Rb2SrCd2O4 (C2/m)

Rb2SrCd2O4 was built from Cs2BaCd2O4 (C2/m; itself a constructed crystal) by replacing Cs by Rb, then replacing Ba by Sr.

r2SCAN: meta-GGA DFT (our DFT code), gave the structure
HSE06: hybrid DFT (our DFT code), at the r2SCAN geometry
PBEsol: plane-wave DFT (our DFT code), relaxed for itself
MACE-MPA-0+D3(BJ): machine-learned potential, relaxed for itself

Computing times, on virtual CPUs of a shared AMD EPYC server
Method | k-points | One run
r2SCAN (our DFT code) | 6×6×6 | 93 s on 1 CPU
PBEsol (our DFT code) | 6×6×6 | 60 s on 1 CPU
r2SCAN+D3(BJ) (our DFT code) | 6×6×6 | 2 min on 2 CPUs
OFR2 (VASP) | 6×6×6 | not given
DSH (our DFT code) | 4×4×4 | 79 s on 2 CPUs
HSE06 (our DFT code) | 4×4×4 | 72 s on 2 CPUs
MACE-MPA-0+D3(BJ) | n/a | under 1 s on 1 CPU
One run is the wall time to compute the 9-atom cell from scratch, at fixed geometry with those k-points, plus any analysis of its bands, orbitals and charges, which differs between methods. One run of DSH (our DFT code) leaves out the run for its permittivity. Semilocal runs correct the energies, forces and stresses of HSE06 (our DFT code) for a coarse k-mesh, and a single run's time leaves them out.

The HSE06 k-mesh is coarse, which can put its gap about 0.05 eV off.

data_Rb2SrCd2O4
_symmetry_space_group_name_H-M 'C2/m'
_symmetry_Int_Tables_number 12
_cell_length_a 13.118
_cell_length_b 3.798
_cell_length_c 9.303
_cell_angle_alpha 90
_cell_angle_beta 129.27
_cell_angle_gamma 90
loop_
_atom_site_label
_atom_site_fract_x
_atom_site_fract_y
_atom_site_fract_z
O1 0.2184 0 0.3334
O2 0.4386 0 0.1179
Cd1 0.3697 0 0.6289
Rb1 0.1758 0 0.7822
Sr1 0 0 0

Rb has 5 O at 2.83 to 2.93 Å; Sr has 6 O at 2.56 Å; Cd has 4 O at 2.09 to 2.36 Å.

Property | r2SCAN | HSE06 | PBEsol | MACE-MPA-0+D3(BJ)
Band gap (eV) | 1.76 | 2.66 | 1.40 | n/a
Formation energy (eV/atom) | −1.646 | n/a | −1.513 | −1.653
Volume per atom (Å³) | 19.93 | n/a | 19.52 | 20.25
Mean static permittivity | 9.1 | n/a | 10.1 | n/a
Bulk modulus (GPa) | n/a | n/a | 47 | 44
Harmonic-mean electron mass (m_e) | 0.429 | 0.431 | 0.393 | n/a

In r2SCAN the gap is direct; the valence edge is mainly O p. The hybrid DSH in our DFT code disagrees on the band gap, giving 4.05 eV.

At 0 K, r2SCAN finds no imaginary vibration at the zone centre.